Relaxed structures: Fm-3m NaBr(100) on R-3m RbHoSe2(0001)

5 cells of NaBr(100) on 6 of RbHoSe2(0001), with [011] along [11-20]; the film is strained by +4.2% and +0.3% in the plane and −0.7% along its normal. The learned potential PET-MAD placed the film on the substrate, for up to three pairs of terminations. DFT then relaxed up to 6 Å on each side of the interface, with the rest of the substrate held and the rest of the film rigid, and the same atoms of each slab alone.

The interface (35 Br, 18 Ho, 35 Na, 18 Rb and 36 Se atoms), relaxed in r2SCAN+rVV10:
142
Lattice="-2.0881 3.6167 0 -18.7928 -10.85 0 0 0 57.6" pbc="T T F"
Rb -16.722 -7.248 6.895
Rb -10.458 -3.631 6.895
Rb -4.193 -0.014 6.895
Se -18.805 -8.447 9.017
Se -16.695 -4.817 9.012
Se -12.541 -4.83 9.017
Se -10.431 -1.201 9.012
Se -6.276 -1.213 9.017
Se -4.167 2.416 9.012
Ho -16.724 -9.656 10.587
Ho -14.604 -6.023 10.578
Ho -10.46 -6.039 10.587
Ho -8.34 -2.407 10.578
Ho -4.196 -2.423 10.587
Ho -2.076 1.21 10.578
Se -16.705 -7.233 12.161
Se -12.528 -7.233 12.161
Se -10.441 -3.617 12.161
Se -6.264 -3.617 12.161
Se -4.176 0 12.161
Se 0 0 12.161
Rb -18.793 -8.439 14.558
Rb -14.617 -8.439 14.558
Rb -12.528 -4.822 14.558
Rb -8.352 -4.822 14.558
Rb -6.264 -1.206 14.558
Rb -2.088 -1.206 14.558
Se -16.705 -9.644 16.955
Se -14.617 -6.028 16.955
Se -10.44 -6.028 16.955
Se -8.352 -2.411 16.955
Se -4.176 -2.411 16.955
Se -2.088 1.206 16.955
Ho -16.705 -7.233 18.507
Ho -12.528 -7.233 18.507
Ho -10.441 -3.617 18.507
Ho -6.264 -3.617 18.507
Ho -4.176 0 18.507
Ho 0 0 18.507
Se -18.793 -8.439 20.059
Se -14.617 -8.439 20.059
Se -12.528 -4.822 20.059
Se -8.352 -4.822 20.059
Se -6.264 -1.206 20.059
Se -2.088 -1.206 20.059
Rb -16.705 -9.645 22.457
Rb -14.617 -6.028 22.457
Rb -10.441 -6.028 22.457
Rb -8.352 -2.411 22.457
Rb -4.176 -2.411 22.457
Rb -2.088 1.206 22.457
Se -10.45 -3.62 24.85
Se -6.267 -3.616 24.824
Se -18.787 -10.844 24.854
Se -16.704 -7.23 24.875
Se -12.531 -7.232 24.85
Se -4.175 0.004 24.854
Ho -18.814 -8.448 26.414
Ho -14.597 -8.425 26.415
Ho -12.547 -4.83 26.396
Ho -8.334 -4.809 26.389
Ho -6.292 -1.219 26.377
Ho -2.071 -1.193 26.403
Se -16.722 -9.65 27.949
Se -10.46 -6.036 27.932
Se -8.339 -2.401 27.938
Se -4.212 -2.429 27.914
Se -14.588 -6.008 27.982
Se -2.076 1.215 27.973
Rb -16.694 -7.221 30
Rb -10.447 -3.614 29.984
Rb -4.214 -0.018 29.969
Na -13.603 -5.441 32.801
Br -14.504 -8.374 32.968
Br -10.605 -6.121 32.953
Br -3.165 -1.825 32.981
Na -2.198 1.14 33.049
Br -20.222 -6.856 33.082
Na -6.187 -1.163 33.101
Br -9.058 -0.409 33.095
Na -17.405 -7.644 33.312
Na -9.799 -3.248 33.312
Na -10.714 -6.182 35.949
Br -13.601 -5.438 35.9
Na -18.204 -10.508 36.008
Na -14.404 -8.313 35.955
Na -6.916 -3.988 36.017
Na -3.157 -1.819 35.953
Br -6.08 -1.096 36.002
Br -2.328 1.07 35.981
Br -17.346 -7.6 36.09
Br -9.864 -3.28 36.09
Br -18.197 -10.503 38.934
Br -14.438 -8.333 38.934
Na -17.361 -7.609 38.934
Br -10.68 -6.163 38.934
Na -13.603 -5.439 38.934
Br -6.921 -3.993 38.934
Na -9.844 -3.269 38.934
Br -3.162 -1.823 38.934
Na -6.086 -1.099 38.934
Na -2.327 1.071 38.934
Na -18.197 -10.503 41.859
Na -14.438 -8.333 41.859
Br -17.361 -7.609 41.859
Na -10.68 -6.163 41.859
Br -13.603 -5.439 41.859
Na -6.921 -3.993 41.859
Br -9.844 -3.269 41.859
Na -3.162 -1.823 41.859
Br -6.086 -1.099 41.859
Br -2.327 1.071 41.859
Br -18.197 -10.503 44.785
Br -14.438 -8.333 44.785
Na -17.361 -7.609 44.785
Br -10.68 -6.163 44.785
Na -13.603 -5.439 44.785
Br -6.921 -3.993 44.785
Na -9.844 -3.269 44.785
Br -3.162 -1.823 44.785
Na -6.086 -1.099 44.785
Na -2.327 1.071 44.785
Br -17.361 -7.613 47.696
Na -20.271 -6.882 47.733
Br -13.602 -5.443 47.696
Na -16.513 -4.712 47.733
Br -9.844 -3.273 47.696
Na -12.754 -2.542 47.733
Br -6.085 -1.103 47.696
Na -8.996 -0.372 47.733
Br -2.327 1.067 47.696
Na -5.237 1.798 47.733
Na -17.355 -7.612 50.573
Na -13.596 -5.442 50.573
Na -9.837 -3.272 50.573
Na -6.079 -1.102 50.573
Na -2.32 1.068 50.573
Br -20.28 -6.892 50.696
Br -16.521 -4.722 50.696
Br -12.763 -2.552 50.696
Br -9.004 -0.382 50.696
Br -5.246 1.788 50.696

The strained slab of Fm-3m NaBr(100) alone (35 Br and 35 Na atoms), relaxed in r2SCAN+rVV10:
70
Lattice="-2.0881 3.6167 0 -18.7928 -10.85 0 0 0 30.72" pbc="T T F"
Br -18.201 -10.508 6.524
Br -14.441 -8.337 6.525
Br -10.683 -6.167 6.528
Br -6.926 -3.997 6.528
Br -5.253 1.787 6.528
Na -17.365 -7.615 6.649
Na -13.606 -5.441 6.651
Na -9.85 -3.27 6.653
Na -6.088 -1.103 6.653
Na -2.329 1.064 6.651
Br -17.366 -7.616 9.52
Na -20.283 -6.895 9.48
Br -13.609 -5.444 9.522
Na -16.527 -4.723 9.481
Na -6.924 -3.998 9.481
Br -9.848 -3.278 9.523
Na -12.768 -2.554 9.482
Na -3.164 -1.823 9.479
Br -6.093 -1.102 9.523
Br -2.332 1.068 9.52
Br -18.207 -10.501 12.433
Br -14.448 -8.331 12.433
Na -17.372 -7.608 12.433
Br -10.69 -6.161 12.433
Na -13.613 -5.438 12.433
Br -6.931 -3.991 12.433
Na -9.854 -3.268 12.433
Br -3.172 -1.821 12.433
Na -6.096 -1.098 12.433
Na -2.337 1.072 12.433
Na -18.207 -10.501 15.359
Na -14.448 -8.331 15.359
Br -17.372 -7.608 15.359
Na -10.69 -6.161 15.359
Br -13.613 -5.438 15.359
Na -6.931 -3.991 15.359
Br -9.854 -3.268 15.359
Na -3.172 -1.821 15.359
Br -6.096 -1.098 15.359
Br -2.337 1.072 15.359
Br -18.207 -10.501 18.284
Br -14.448 -8.331 18.284
Na -17.372 -7.608 18.284
Br -10.69 -6.161 18.284
Na -13.613 -5.438 18.284
Br -6.931 -3.991 18.284
Na -9.854 -3.268 18.284
Br -3.172 -1.821 18.284
Na -6.096 -1.098 18.284
Na -2.337 1.072 18.284
Na -18.193 -10.498 21.232
Na -14.435 -8.328 21.232
Br -17.371 -7.612 21.196
Na -10.676 -6.157 21.232
Br -13.613 -5.442 21.196
Na -6.918 -3.987 21.232
Br -9.854 -3.272 21.196
Na -3.159 -1.817 21.232
Br -6.095 -1.102 21.196
Br -2.337 1.068 21.196
Na -17.365 -7.611 24.073
Na -13.606 -5.441 24.073
Na -9.847 -3.271 24.073
Na -6.089 -1.101 24.073
Na -2.33 1.069 24.073
Br -18.202 -10.508 24.196
Br -14.443 -8.337 24.196
Br -10.685 -6.168 24.196
Br -6.926 -3.997 24.196
Br -3.168 -1.827 24.196
